Relaxed structures from a DFT study of Re at the coincidence interface of Mo(110) with β-Si3N4(0001)

They can include metastable forms and reference structures, such as a clean host or a free molecule. Learned potentials proposed many of the starting structures, and made any amorphous part.

A periodic cell (Mo89N64ReSi48), relaxed in r2SCAN with the first 43 atoms held:
202
Lattice="0 7.7175 0 -13.6428 0 0 -1.589 -1.1952 25.0863" pbc="T T T"
Mo -8.42 0.877 0.298
Mo -11.044 1.123 0.42
Mo -5.679 1.087 0.377
Mo -12.134 3.573 0.398
Mo -6.43 3.648 0.365
Mo -1.152 3.65 0.389
Mo -9.145 3.692 0.401
Mo -12.894 6.326 0.419
Mo -1.97 6.362 0.403
Mo -0.095 1.065 0.539
Mo -3.803 3.901 0.468
Mo -4.747 6.328 0.488
Mo -2.956 1.171 0.599
Mo -10.226 6.048 0.669
Mo -7.429 6.262 0.733
N -11.529 1.501 22.033
N -2.222 1.028 22.066
N -6.637 1.457 22.091
Si -14.833 2.458 22.116
N -9.056 4.964 22.099
N -4.761 5.199 22.065
N -13.46 5.405 22.12
Si -10.848 -0.092 22.189
Si -8.401 1.648 22.213
Si -4.013 3.615 22.18
N -2.261 3.849 22.215
Si -1.586 5.47 22.223
Si -7.99 6.339 22.232
N -9.079 0.025 22.329
N -4.514 -0.034 23.431
Si -12.052 2.371 23.426
N -13.751 2.521 23.428
Si -2.784 0.249 23.51
Si -5.623 1.343 23.496
Si -12.49 5.491 23.542
Si -5.175 6.053 23.508
N -11.491 -0.788 23.635
N -8.998 2.539 23.582
N -4.45 2.666 23.573
N -11.335 4.028 23.596
Si -9.538 4.213 23.588
N -6.906 6.341 23.62
N -2.11 6.243 23.74
Mo -10.154 2.357 2.578
Mo -7.409 2.402 2.603
Mo -0.169 4.975 2.605
Mo -11.982 7.517 2.645
Mo -6.5 -0.104 2.719
Mo -12.902 2.394 2.699
Mo -4.702 2.441 2.676
Mo -1.972 2.446 2.659
Mo -11.079 4.911 2.686
Mo -8.312 4.926 2.746
Mo -5.594 4.968 2.725
Mo -2.881 5.013 2.677
Mo -9.248 7.549 2.684
Mo -1.07 7.538 2.672
Mo -3.809 7.557 2.681
Mo -13.802 1.117 4.891
Mo -11.068 1.104 4.899
Mo -8.353 1.114 4.886
Mo -5.605 1.126 4.891
Mo -2.878 1.122 4.909
Mo -11.988 3.667 4.895
Mo -9.25 3.667 4.891
Mo -6.512 3.681 4.911
Mo -3.776 3.698 4.91
Mo -1.063 3.702 4.907
Mo -12.889 6.254 4.891
Mo -10.17 6.252 4.901
Mo -7.431 6.261 4.921
Mo -4.705 6.261 4.914
Mo -1.969 6.267 4.91
Mo -11.987 -0.171 7.124
Mo -9.245 -0.167 7.117
Mo -6.517 -0.168 7.138
Mo -3.78 -0.161 7.142
Mo -1.067 -0.157 7.139
Mo -12.892 2.408 7.13
Mo -10.158 2.397 7.112
Mo -7.416 2.413 7.12
Mo -4.686 2.416 7.123
Mo -1.973 2.413 7.139
Mo -13.799 4.975 7.149
Mo -11.073 4.967 7.126
Mo -8.344 4.973 7.122
Mo -5.59 4.986 7.145
Mo -2.873 5.001 7.149
Mo -11.072 1.133 9.326
Mo -8.323 1.135 9.33
Mo -5.625 1.063 9.317
Mo -9.239 3.682 9.342
Mo -6.516 3.709 9.305
Mo -12.88 6.26 9.337
Mo -2.903 1.106 9.377
Mo -13.824 1.169 9.368
Mo -11.95 3.67 9.384
Mo -3.764 3.718 9.376
Mo -1.072 3.707 9.391
Mo -10.158 6.236 9.353
Mo -7.422 6.251 9.352
Mo -4.718 6.259 9.434
Mo -1.993 6.278 9.425
Re -4.731 2.475 11.343
Mo -9.186 -0.137 11.406
Mo -1.046 -0.177 11.55
Mo -12.02 -0.144 11.469
Mo -7.369 2.426 11.517
Mo -13.596 4.965 11.505
Mo -6.475 -0.053 11.641
Mo -10.194 2.349 11.595
Mo -12.886 2.36 11.588
Mo -8.308 4.851 11.553
Mo -10.966 5.044 11.606
Mo -5.669 5.065 11.639
Mo -3.799 -0.019 11.746
Mo -2.054 2.282 11.722
Mo -2.883 4.99 11.669
N -2.353 0.677 13.135
N -11.558 1.407 13.346
N -2.381 3.624 13.359
N -6.82 1.31 13.471
Si -4.135 3.469 13.477
N -9.159 4.979 13.515
N -4.672 5.149 13.493
Si -1.358 6.098 13.466
Si -10.91 -0.315 13.574
Si -8.548 1.588 13.586
Si -14.323 3.347 13.599
Si -8.028 6.327 13.573
N -9.183 -0.05 13.661
N -13.68 4.993 13.793
N -4.606 -0.003 14.704
Si -2.847 0.249 14.803
Si -5.716 1.379 14.836
N -11.374 3.845 14.843
Si -5.254 6.074 14.847
Si -12.049 2.217 14.852
Si -9.625 4.069 14.901
N -13.79 2.455 14.977
N -8.929 2.472 15.019
N -4.626 2.746 14.969
Si -12.451 5.207 15.014
N -7.016 6.25 14.981
N -2.044 6.432 14.998
N -11.465 6.649 15.027
N -2.334 1.078 16.282
N -11.596 1.394 16.336
N -6.637 1.414 16.349
Si -1.233 2.449 16.331
Si -4.052 3.656 16.346
N -2.283 3.871 16.279
N -4.78 5.266 16.334
Si -10.865 -0.204 16.424
N -9.105 -0.017 16.399
Si -8.393 1.6 16.419
N -9.123 4.894 16.374
N -13.442 5.29 16.448
Si -1.561 5.48 16.378
Si -8.044 6.285 16.405
N -4.571 0.007 17.733
Si -2.814 0.206 17.744
Si -5.62 1.426 17.772
Si -12.117 2.263 17.761
N -13.889 2.402 17.778
N -8.869 2.468 17.85
N -4.555 2.835 17.8
N -11.396 3.874 17.797
Si -9.629 4.06 17.817
Si -5.286 6.11 17.777
N -7.051 6.273 17.839
N -2.056 6.329 17.818
Si -12.44 5.294 17.862
N -11.374 6.7 17.872
N -2.291 1.028 19.201
N -11.606 1.437 19.211
N -6.601 1.459 19.229
Si -1.232 2.441 19.218
Si -4.036 3.666 19.248
N -2.276 3.863 19.237
N -4.798 5.259 19.221
Si -10.844 -0.154 19.292
N -9.084 0.02 19.319
Si -8.365 1.63 19.292
N -9.105 4.906 19.253
N -13.438 5.342 19.288
Si -1.568 5.477 19.277
Si -8.039 6.313 19.293
Si -2.802 0.189 20.648
Si -12.103 2.319 20.624
N -13.869 2.447 20.64
N -11.36 -0.965 20.748
N -4.563 0.001 20.675
Si -5.608 1.426 20.663
N -8.863 2.482 20.729
N -4.523 2.812 20.691
N -11.384 3.93 20.715
Si -9.606 4.087 20.705
Si -12.429 5.351 20.709
Si -5.28 6.102 20.667
N -7.039 6.308 20.729
N -2.076 6.304 20.731

A periodic cell (Mo89N64ReSi48), relaxed in r2SCAN with the first 43 atoms held:
202
Lattice="0 7.7175 0 -13.6428 0 0 -1.589 -1.1952 25.0863" pbc="T T T"
Mo -8.42 0.877 0.298
Mo -11.044 1.123 0.42
Mo -5.679 1.087 0.377
Mo -12.134 3.573 0.398
Mo -6.43 3.648 0.365
Mo -1.152 3.65 0.389
Mo -9.145 3.692 0.401
Mo -12.894 6.326 0.419
Mo -1.97 6.362 0.403
Mo -0.095 1.065 0.539
Mo -3.803 3.901 0.468
Mo -4.747 6.328 0.488
Mo -2.956 1.171 0.599
Mo -10.226 6.048 0.669
Mo -7.429 6.262 0.733
N -11.529 1.501 22.033
N -2.222 1.028 22.066
N -6.637 1.457 22.091
Si -14.833 2.458 22.116
N -9.056 4.964 22.099
N -4.761 5.199 22.065
N -13.46 5.405 22.12
Si -10.848 -0.092 22.189
Si -8.401 1.648 22.213
Si -4.013 3.615 22.18
N -2.261 3.849 22.215
Si -1.586 5.47 22.223
Si -7.99 6.339 22.232
N -9.079 0.025 22.329
N -4.514 -0.034 23.431
Si -12.052 2.371 23.426
N -13.751 2.521 23.428
Si -2.784 0.249 23.51
Si -5.623 1.343 23.496
Si -12.49 5.491 23.542
Si -5.175 6.053 23.508
N -11.491 -0.788 23.635
N -8.998 2.539 23.582
N -4.45 2.666 23.573
N -11.335 4.028 23.596
Si -9.538 4.213 23.588
N -6.906 6.341 23.62
N -2.11 6.243 23.74
Mo -10.153 2.346 2.575
Mo -7.409 2.391 2.603
Mo -0.17 4.965 2.6
Mo -11.983 7.507 2.642
Mo -6.498 -0.116 2.72
Mo -12.904 2.383 2.698
Mo -4.702 2.43 2.675
Mo -1.974 2.436 2.659
Mo -11.079 4.9 2.682
Mo -8.31 4.914 2.742
Mo -5.594 4.957 2.724
Mo -2.882 5.002 2.679
Mo -9.248 7.537 2.683
Mo -3.81 7.545 2.679
Mo -1.072 7.528 2.671
Mo -13.805 1.096 4.887
Mo -11.069 1.082 4.892
Mo -8.35 1.094 4.882
Mo -5.604 1.104 4.891
Mo -2.879 1.102 4.912
Mo -11.988 3.644 4.883
Mo -9.25 3.646 4.886
Mo -6.511 3.659 4.911
Mo -3.778 3.675 4.912
Mo -1.066 3.681 4.908
Mo -12.891 6.233 4.883
Mo -10.168 6.231 4.892
Mo -7.43 6.24 4.917
Mo -4.704 6.239 4.919
Mo -1.974 6.244 4.905
Mo -11.988 -0.208 7.107
Mo -9.245 -0.197 7.11
Mo -6.513 -0.194 7.142
Mo -3.779 -0.193 7.144
Mo -1.066 -0.194 7.136
Mo -12.895 2.369 7.124
Mo -10.158 2.37 7.098
Mo -7.417 2.384 7.115
Mo -4.686 2.384 7.13
Mo -1.979 2.379 7.139
Mo -13.806 4.931 7.13
Mo -11.078 4.934 7.114
Mo -8.344 4.945 7.111
Mo -5.591 4.957 7.145
Mo -2.879 4.964 7.162
Mo -5.623 1.03 9.322
Mo -11.07 1.101 9.302
Mo -8.328 1.093 9.322
Mo -9.243 3.648 9.33
Mo -6.531 3.674 9.298
Mo -12.898 6.205 9.305
Mo -10.151 6.189 9.325
Mo -13.824 1.122 9.35
Mo -2.887 1.06 9.382
Mo -11.958 3.623 9.377
Mo -3.78 3.67 9.391
Mo -1.069 3.661 9.401
Mo -7.423 6.214 9.351
Mo -4.724 6.223 9.438
Mo -1.995 6.239 9.423
Re -12.017 -0.282 11.336
Mo -9.226 -0.166 11.399
Mo -4.749 2.4 11.374
Mo -7.407 2.397 11.497
Mo -13.576 4.923 11.501
Mo -1.013 -0.198 11.558
Mo -6.506 -0.105 11.631
Mo -12.87 2.28 11.631
Mo -10.224 2.3 11.584
Mo -8.318 4.826 11.558
Mo -10.971 4.971 11.579
Mo -5.669 5.014 11.642
Mo -2.057 2.254 11.735
Mo -2.864 4.982 11.661
Mo -3.802 -0.078 11.773
N -2.34 0.658 13.136
N -11.483 1.6 13.444
N -2.36 3.631 13.366
Si -11.023 -0.126 13.515
N -6.819 1.321 13.458
Si -4.11 3.511 13.498
N -9.144 4.986 13.509
N -4.672 5.182 13.493
Si -1.381 6.081 13.464
N -9.24 -0.019 13.634
Si -8.556 1.605 13.588
Si -14.298 3.357 13.605
Si -8.069 6.367 13.572
N -13.673 5.016 13.785
N -4.605 0.021 14.696
Si -2.841 0.256 14.806
Si -5.716 1.403 14.83
Si -5.269 6.103 14.847
Si -12.02 2.333 14.919
N -11.365 3.953 14.897
Si -9.616 4.113 14.911
N -13.772 2.502 15.005
N -8.921 2.51 15.016
N -4.626 2.773 14.974
Si -12.455 5.297 15.007
N -7.031 6.29 14.972
N -2.055 6.433 14.999
N -11.516 6.763 14.976
N -2.325 1.092 16.281
N -6.636 1.437 16.344
Si -1.231 2.472 16.341
N -2.287 3.89 16.29
N -4.793 5.287 16.332
Si -10.875 -0.152 16.399
N -9.109 0.019 16.386
N -11.574 1.459 16.368
Si -8.393 1.633 16.415
Si -4.056 3.68 16.353
N -9.116 4.93 16.384
N -13.445 5.337 16.446
Si -1.563 5.499 16.384
Si -8.048 6.324 16.407
N -4.571 0.026 17.73
Si -2.814 0.223 17.745
Si -5.621 1.443 17.769
Si -12.115 2.297 17.788
N -13.889 2.426 17.791
N -4.557 2.852 17.802
N -11.397 3.907 17.817
Si -9.63 4.088 17.821
Si -5.289 6.13 17.779
N -7.053 6.303 17.84
N -2.064 6.344 17.823
N -11.376 6.735 17.85
N -8.865 2.496 17.851
Si -12.441 5.328 17.856
N -2.292 1.04 19.204
N -11.605 1.454 19.222
N -6.602 1.471 19.227
Si -1.235 2.455 19.226
N -2.278 3.876 19.243
N -4.802 5.271 19.22
Si -10.845 -0.138 19.284
N -9.085 0.037 19.315
Si -8.365 1.647 19.289
Si -4.038 3.679 19.251
N -9.104 4.925 19.259
N -13.438 5.363 19.286
Si -1.569 5.49 19.279
Si -8.04 6.331 19.295
Si -2.803 0.195 20.648
Si -12.104 2.329 20.633
N -13.87 2.455 20.645
N -11.359 -0.957 20.74
N -4.564 0.007 20.675
Si -5.609 1.432 20.661
N -8.863 2.489 20.73
N -4.525 2.818 20.69
N -11.385 3.938 20.721
Si -9.607 4.094 20.705
Si -12.43 5.36 20.706
Si -5.281 6.108 20.669
N -7.039 6.317 20.731
N -2.078 6.309 20.735

A periodic cell (Mo89N64ReSi48), relaxed in r2SCAN with the first 43 atoms held:
202
Lattice="0 7.7175 0 -13.6428 0 0 -1.589 -1.1952 25.0863" pbc="T T T"
Mo -8.42 0.877 0.298
Mo -11.044 1.123 0.42
Mo -5.679 1.087 0.377
Mo -12.134 3.573 0.398
Mo -6.43 3.648 0.365
Mo -1.152 3.65 0.389
Mo -9.145 3.692 0.401
Mo -12.894 6.326 0.419
Mo -1.97 6.362 0.403
Mo -0.095 1.065 0.539
Mo -3.803 3.901 0.468
Mo -4.747 6.328 0.488
Mo -2.956 1.171 0.599
Mo -10.226 6.048 0.669
Mo -7.429 6.262 0.733
N -11.529 1.501 22.033
N -2.222 1.028 22.066
N -6.637 1.457 22.091
Si -14.833 2.458 22.116
N -9.056 4.964 22.099
N -4.761 5.199 22.065
N -13.46 5.405 22.12
Si -10.848 -0.092 22.189
Si -8.401 1.648 22.213
Si -4.013 3.615 22.18
N -2.261 3.849 22.215
Si -1.586 5.47 22.223
Si -7.99 6.339 22.232
N -9.079 0.025 22.329
N -4.514 -0.034 23.431
Si -12.052 2.371 23.426
N -13.751 2.521 23.428
Si -2.784 0.249 23.51
Si -5.623 1.343 23.496
Si -12.49 5.491 23.542
Si -5.175 6.053 23.508
N -11.491 -0.788 23.635
N -8.998 2.539 23.582
N -4.45 2.666 23.573
N -11.335 4.028 23.596
Si -9.538 4.213 23.588
N -6.906 6.341 23.62
N -2.11 6.243 23.74
Mo -10.157 2.353 2.578
Mo -7.412 2.397 2.603
Mo -0.172 4.971 2.605
Mo -11.986 7.512 2.645
Mo -6.503 -0.11 2.72
Mo -12.906 2.389 2.699
Mo -4.705 2.435 2.676
Mo -1.975 2.442 2.66
Mo -11.082 4.906 2.684
Mo -8.315 4.921 2.746
Mo -5.596 4.964 2.726
Mo -2.885 5.007 2.678
Mo -9.251 7.544 2.684
Mo -1.074 7.534 2.672
Mo -3.811 7.552 2.682
Mo -13.809 1.11 4.891
Mo -11.075 1.094 4.897
Mo -8.359 1.103 4.887
Mo -5.609 1.116 4.893
Mo -2.884 1.112 4.911
Mo -11.995 3.658 4.894
Mo -9.257 3.658 4.891
Mo -6.517 3.67 4.912
Mo -3.781 3.688 4.913
Mo -1.071 3.693 4.908
Mo -12.895 6.245 4.889
Mo -10.177 6.243 4.9
Mo -4.711 6.25 4.917
Mo -7.437 6.251 4.92
Mo -1.976 6.258 4.911
Mo -11.998 -0.183 7.124
Mo -9.255 -0.181 7.116
Mo -6.522 -0.182 7.144
Mo -3.785 -0.177 7.147
Mo -1.076 -0.177 7.137
Mo -12.901 2.394 7.125
Mo -10.169 2.384 7.11
Mo -7.426 2.399 7.118
Mo -4.696 2.398 7.129
Mo -1.983 2.4 7.143
Mo -11.089 4.956 7.127
Mo -8.355 4.96 7.116
Mo -5.599 4.971 7.144
Mo -13.812 4.961 7.15
Mo -2.888 4.977 7.154
Mo -5.632 1.048 9.319
Mo -11.087 1.113 9.327
Mo -8.34 1.111 9.323
Mo -9.255 3.664 9.334
Mo -6.537 3.692 9.299
Mo -12.903 6.25 9.343
Mo -10.17 6.214 9.347
Mo -7.434 6.228 9.349
Mo -2.903 1.082 9.378
Mo -13.84 1.152 9.371
Mo -11.963 3.648 9.381
Mo -3.787 3.695 9.396
Mo -1.085 3.689 9.39
Mo -4.729 6.24 9.439
Mo -2.006 6.268 9.434
Mo -9.209 -0.156 11.409
Mo -4.762 2.416 11.375
Mo -12.041 -0.192 11.459
Re -1.063 -0.2 11.55
Mo -7.41 2.412 11.491
Mo -13.593 4.929 11.486
Mo -6.506 -0.098 11.626
Mo -12.912 2.324 11.598
Mo -10.217 2.32 11.591
Mo -8.326 4.836 11.558
Mo -10.984 5.009 11.59
Mo -5.673 5.039 11.649
Mo -2.07 2.268 11.727
Mo -2.861 5.006 11.67
Mo -3.825 -0.054 11.775
N -2.347 0.673 13.113
N -11.548 1.429 13.363
N -2.363 3.635 13.357
N -6.793 1.327 13.45
Si -4.109 3.517 13.496
N -9.127 4.977 13.522
N -4.653 5.19 13.495
Si -1.301 6.131 13.453
Si -10.909 -0.28 13.57
Si -8.53 1.593 13.58
Si -14.307 3.359 13.594
Si -8.014 6.335 13.572
N -9.173 -0.043 13.662
N -13.653 5.005 13.782
N -4.587 0.021 14.696
Si -2.827 0.256 14.799
Si -5.7 1.403 14.828
N -11.357 3.86 14.848
Si -12.037 2.236 14.862
Si -9.607 4.076 14.903
Si -5.244 6.1 14.853
N -13.778 2.475 14.979
N -8.914 2.476 15.014
N -4.618 2.775 14.973
Si -12.431 5.221 15.011
N -7.002 6.268 14.985
N -2.01 6.45 14.983
N -11.452 6.666 15.021
N -2.323 1.092 16.277
N -11.586 1.405 16.341
N -6.624 1.427 16.342
Si -1.223 2.465 16.33
N -2.273 3.888 16.278
N -4.766 5.287 16.337
Si -10.855 -0.194 16.423
N -9.095 -0.008 16.4
Si -8.381 1.607 16.416
Si -4.042 3.676 16.352
N -9.109 4.901 16.376
N -13.427 5.3 16.443
Si -1.544 5.495 16.37
Si -8.034 6.295 16.407
N -4.563 0.02 17.732
Si -2.805 0.217 17.741
Si -5.612 1.438 17.769
Si -12.11 2.271 17.765
N -13.882 2.413 17.779
N -8.861 2.473 17.848
N -4.549 2.848 17.8
N -11.387 3.881 17.798
Si -9.62 4.067 17.817
Si -5.278 6.123 17.782
N -7.043 6.283 17.842
N -2.045 6.34 17.811
Si -12.431 5.301 17.86
N -11.366 6.708 17.869
N -2.286 1.035 19.2
N -11.602 1.441 19.213
N -6.596 1.465 19.225
Si -1.228 2.449 19.219
N -2.271 3.871 19.236
N -4.792 5.268 19.223
Si -10.839 -0.15 19.292
N -9.08 0.025 19.32
Si -8.36 1.635 19.291
Si -4.031 3.675 19.25
N -9.099 4.911 19.254
N -13.432 5.348 19.285
Si -1.562 5.485 19.273
Si -8.034 6.319 19.294
Si -2.799 0.192 20.647
Si -12.102 2.322 20.625
N -13.867 2.45 20.641
N -11.358 -0.963 20.746
N -4.56 0.005 20.675
Si -5.606 1.429 20.663
N -8.861 2.484 20.728
N -4.521 2.815 20.689
N -11.382 3.933 20.715
Si -9.604 4.088 20.704
Si -12.428 5.353 20.708
Si -5.278 6.106 20.67
N -7.036 6.311 20.731
N -2.073 6.307 20.729

A periodic cell (Mo89N64ReSi48), relaxed in r2SCAN with the first 43 atoms held:
202
Lattice="0 7.7175 0 -13.6428 0 0 -1.589 -1.1952 25.0863" pbc="T T T"
Mo -8.42 0.877 0.298
Mo -11.044 1.123 0.42
Mo -5.679 1.087 0.377
Mo -12.134 3.573 0.398
Mo -6.43 3.648 0.365
Mo -1.152 3.65 0.389
Mo -9.145 3.692 0.401
Mo -12.894 6.326 0.419
Mo -1.97 6.362 0.403
Mo -0.095 1.065 0.539
Mo -3.803 3.901 0.468
Mo -4.747 6.328 0.488
Mo -2.956 1.171 0.599
Mo -10.226 6.048 0.669
Mo -7.429 6.262 0.733
N -11.529 1.501 22.033
N -2.222 1.028 22.066
N -6.637 1.457 22.091
Si -14.833 2.458 22.116
N -9.056 4.964 22.099
N -4.761 5.199 22.065
N -13.46 5.405 22.12
Si -10.848 -0.092 22.189
Si -8.401 1.648 22.213
Si -4.013 3.615 22.18
N -2.261 3.849 22.215
Si -1.586 5.47 22.223
Si -7.99 6.339 22.232
N -9.079 0.025 22.329
N -4.514 -0.034 23.431
Si -12.052 2.371 23.426
N -13.751 2.521 23.428
Si -2.784 0.249 23.51
Si -5.623 1.343 23.496
Si -12.49 5.491 23.542
Si -5.175 6.053 23.508
N -11.491 -0.788 23.635
N -8.998 2.539 23.582
N -4.45 2.666 23.573
N -11.335 4.028 23.596
Si -9.538 4.213 23.588
N -6.906 6.341 23.62
N -2.11 6.243 23.74
Mo -10.155 2.356 2.58
Mo -7.411 2.4 2.601
Mo -0.171 4.974 2.604
Mo -11.984 7.515 2.645
Mo -6.501 -0.107 2.72
Mo -12.905 2.391 2.699
Mo -4.704 2.438 2.677
Mo -1.975 2.445 2.66
Mo -11.082 4.908 2.684
Mo -8.314 4.924 2.746
Mo -5.596 4.966 2.725
Mo -2.886 5.01 2.679
Mo -9.25 7.547 2.684
Mo -1.073 7.536 2.672
Mo -3.811 7.555 2.681
Mo -13.807 1.115 4.891
Mo -11.071 1.096 4.9
Mo -8.355 1.108 4.887
Mo -5.607 1.123 4.889
Mo -2.884 1.118 4.91
Mo -11.993 3.662 4.893
Mo -9.256 3.659 4.885
Mo -6.518 3.676 4.913
Mo -3.783 3.695 4.917
Mo -1.07 3.699 4.908
Mo -12.894 6.249 4.89
Mo -10.172 6.247 4.902
Mo -7.435 6.255 4.921
Mo -4.711 6.256 4.92
Mo -1.975 6.263 4.91
Mo -11.992 -0.177 7.123
Mo -9.246 -0.176 7.121
Mo -6.521 -0.174 7.146
Mo -3.784 -0.169 7.143
Mo -1.073 -0.168 7.135
Mo -12.899 2.401 7.127
Mo -10.162 2.393 7.11
Mo -7.422 2.407 7.119
Mo -4.697 2.408 7.129
Mo -1.981 2.408 7.14
Mo -13.807 4.968 7.148
Mo -11.08 4.961 7.122
Mo -8.349 4.971 7.122
Mo -5.602 4.984 7.153
Mo -2.884 4.989 7.161
Mo -5.632 1.041 9.318
Mo -11.077 1.129 9.323
Mo -8.334 1.123 9.323
Mo -9.247 3.686 9.333
Mo -6.535 3.703 9.306
Mo -10.167 6.226 9.348
Mo -12.89 6.257 9.332
Mo -2.901 1.089 9.371
Mo -13.832 1.164 9.366
Mo -11.958 3.664 9.38
Mo -3.79 3.694 9.392
Mo -1.082 3.701 9.394
Re -7.436 6.235 9.355
Mo -4.731 6.245 9.437
Mo -1.997 6.268 9.423
Mo -9.18 -0.162 11.394
Mo -4.763 2.416 11.367
Mo -1.046 -0.177 11.547
Mo -12.02 -0.141 11.465
Mo -7.407 2.417 11.491
Mo -13.593 4.97 11.503
Mo -6.492 -0.089 11.623
Mo -10.196 2.344 11.588
Mo -12.895 2.361 11.585
Mo -8.323 4.843 11.557
Mo -10.979 5.031 11.59
Mo -5.682 5.06 11.642
Mo -2.08 2.273 11.724
Mo -2.876 5.002 11.665
Mo -3.799 -0.066 11.763
N -2.35 0.673 13.137
N -11.552 1.411 13.343
N -6.794 1.325 13.448
N -2.364 3.64 13.361
Si -4.111 3.507 13.496
N -9.132 4.978 13.519
N -4.666 5.174 13.494
Si -1.356 6.098 13.466
Si -10.9 -0.306 13.569
Si -8.533 1.592 13.577
Si -14.308 3.35 13.591
Si -8.012 6.333 13.572
N -9.17 -0.045 13.656
N -13.67 5.001 13.79
N -4.597 0.011 14.707
Si -2.838 0.253 14.806
Si -5.704 1.395 14.83
Si -12.042 2.222 14.85
N -11.364 3.85 14.84
Si -9.614 4.072 14.9
Si -5.248 6.09 14.854
N -13.783 2.462 14.976
N -8.917 2.473 15.013
N -4.617 2.763 14.974
Si -12.441 5.213 15.011
N -7.007 6.261 14.986
N -2.037 6.435 15
N -11.453 6.654 15.022
N -2.325 1.083 16.283
N -11.589 1.398 16.335
N -6.629 1.422 16.343
Si -1.226 2.455 16.33
N -2.275 3.877 16.283
N -4.771 5.276 16.338
Si -10.858 -0.2 16.422
N -9.099 -0.013 16.398
Si -8.386 1.603 16.416
Si -4.044 3.666 16.353
N -9.115 4.896 16.374
N -13.433 5.295 16.446
Si -1.552 5.485 16.378
Si -8.039 6.29 16.406
N -4.566 0.013 17.734
Si -2.808 0.211 17.745
Si -5.615 1.431 17.77
Si -12.112 2.266 17.76
N -13.883 2.407 17.778
N -8.865 2.47 17.847
N -4.551 2.84 17.803
N -11.39 3.877 17.795
Si -9.624 4.063 17.816
Si -5.281 6.116 17.781
N -7.047 6.278 17.841
N -2.05 6.334 17.819
Si -12.434 5.297 17.86
N -11.369 6.704 17.87
N -2.287 1.031 19.201
N -11.603 1.439 19.21
N -6.598 1.462 19.226
Si -1.228 2.445 19.218
N -2.272 3.866 19.238
N -4.794 5.263 19.223
Si -10.841 -0.152 19.292
N -9.082 0.022 19.318
Si -8.362 1.632 19.291
Si -4.032 3.67 19.251
N -9.101 4.908 19.253
N -13.434 5.344 19.286
Si -1.564 5.48 19.277
Si -8.036 6.316 19.294
Si -2.8 0.191 20.648
Si -12.102 2.321 20.624
N -13.867 2.448 20.641
N -11.359 -0.964 20.746
N -4.561 0.003 20.675
Si -5.607 1.427 20.663
N -8.862 2.482 20.728
N -4.522 2.813 20.691
N -11.382 3.931 20.714
Si -9.605 4.087 20.704
Si -12.428 5.352 20.709
Si -5.279 6.104 20.669
N -7.038 6.31 20.73
N -2.074 6.305 20.731
